Relaxed surfaces of TiSc2Al3Pt6 (I4/mmm)

Miller indices refer to the conventional cell with roughly a = 4.5 Å, c = 18.9 Å. A slab's termination, or an adsorbate's site, needn't be the most stable one. Unless it was free, the lattice is the bulk crystal's, which may come from another functional.

A (116) slab (15 Al, 30 Pt, 10 Sc and 5 Ti atoms), relaxed in r2SCAN with the first 12 atoms held:
60
Lattice="6.2192 0 0 0 13.5144 0 0 0 24.0772" pbc="T T F"
Pt 1.555 11.381 11.95
Pt 4.664 11.381 11.95
Sc 0 0.186 12.014
Al 3.11 0.184 12.012
Pt 1.555 2.464 12.039
Pt 4.664 2.464 12.039
Ti 0 9.221 12.039
Al 3.11 9.221 12.039
Sc 0 4.742 12.063
Al 3.11 4.744 12.065
Pt 1.555 7.062 12.127
Pt 4.664 7.062 12.127
Sc 0 4.357 7.401
Sc 0 8.836 7.41
Al 3.11 4.334 7.642
Al 3.11 13.341 7.575
Ti 0 13.357 7.598
Pt 1.59 2.037 7.659
Pt 4.629 2.037 7.659
Pt 1.65 6.606 7.716
Pt 4.569 6.606 7.716
Al 3.11 8.89 7.66
Pt 1.584 11.136 7.74
Pt 4.635 11.136 7.74
Al 0 2.148 9.685
Al 0 6.685 9.689
Al 0 11.141 9.738
Sc 3.11 2.134 9.816
Pt 1.51 4.358 9.783
Pt 4.709 4.358 9.783
Ti 3.11 11.148 9.805
Pt 1.536 13.302 9.758
Pt 4.683 13.302 9.758
Sc 3.11 6.677 9.887
Pt 1.5 8.936 9.86
Pt 4.719 8.936 9.86
Pt 1.5 9.506 14.218
Pt 4.719 9.506 14.218
Sc 3.11 11.766 14.19
Pt 1.51 0.57 14.295
Pt 4.709 0.57 14.295
Sc 3.11 2.795 14.261
Pt 1.536 5.14 14.319
Pt 4.683 5.14 14.319
Al 0 7.302 14.34
Ti 3.11 7.295 14.272
Al 0 2.781 14.392
Al 0 11.757 14.388
Pt 1.584 7.307 16.337
Pt 4.635 7.307 16.337
Al 3.11 0.595 16.435
Pt 1.59 2.892 16.418
Pt 4.629 2.892 16.418
Al 3.11 9.553 16.418
Pt 1.65 11.837 16.361
Pt 4.569 11.837 16.361
Ti 0 5.085 16.48
Al 3.11 5.102 16.502
Sc 0 0.572 16.676
Sc 0 9.606 16.668

A (103) slab (18 Al, 36 Pt, 12 Sc and 6 Ti atoms), relaxed in r2SCAN with the first 30 atoms held:
72
Lattice="8.7953 0 0 -2.1988 11.7951 0 0 0 25.8799" pbc="T T F"
Al 0 0.211 11.096
Al 4.398 0.211 11.096
Al 2.199 4.206 11.139
Al 6.596 4.206 11.139
Al 0 8.106 11.117
Al 4.398 8.106 11.117
Pt 2.199 1.594 12.029
Pt 6.596 1.594 12.029
Pt 2.199 9.35 11.957
Pt 6.596 9.35 11.957
Pt 0 5.632 12.101
Pt 4.398 5.632 12.101
Ti 2.199 6.876 12.94
Ti 6.596 6.876 12.94
Sc 0 10.779 12.92
Sc 4.398 10.779 12.92
Sc 0 2.974 12.96
Sc 4.398 2.974 12.96
Pt 0 8.121 13.779
Pt 4.398 8.121 13.779
Pt 0 0.364 13.851
Pt 4.398 0.364 13.851
Pt 2.199 4.402 13.923
Pt 6.596 4.402 13.923
Al 2.199 9.547 14.741
Al 6.596 9.547 14.741
Al 2.199 1.747 14.784
Al 6.596 1.747 14.784
Al 0 5.647 14.763
Al 4.398 5.647 14.763
Al 0.021 10.661 7.743
Al 0.039 2.832 7.773
Al 2.189 6.817 7.798
Pt 0.224 0.256 8.567
Pt 6.661 3.876 8.642
Pt 1.988 4.311 8.616
Pt 0.118 8.219 8.599
Pt 2.169 11.707 8.619
Pt 4.327 8.036 8.665
Sc 6.576 1.352 9.092
Sc 2.378 1.601 9.123
Sc 4.466 5.393 9.096
Sc -0.198 5.535 9.137
Ti 6.563 9.397 9.163
Ti 2.261 9.327 9.257
Pt 4.476 10.622 10.175
Pt 4.463 2.857 10.288
Pt 6.554 6.889 10.281
Pt -0.083 10.589 10.327
Pt 0.053 2.739 10.352
Pt 2.134 6.714 10.393
Pt 2.263 7.038 15.487
Pt 4.345 11.014 15.528
Pt 4.48 3.163 15.553
Pt 6.638 6.864 15.599
Pt -0.065 10.896 15.592
Pt -0.079 3.131 15.705
Ti 2.137 4.426 16.623
Ti 6.63 4.356 16.716
Sc 4.596 8.218 16.743
Sc 4.219 0.356 16.757
Sc 0.02 0.605 16.788
Sc -0.069 8.36 16.784
Pt 0.071 5.717 17.215
Pt 6.532 9.876 17.238
Pt 6.372 1.702 17.313
Pt 2.229 2.046 17.261
Pt 4.279 5.534 17.281
Pt 2.41 9.442 17.264
Al 4.377 3.092 18.137
Al 2.209 6.936 18.082
Al 4.359 10.921 18.107
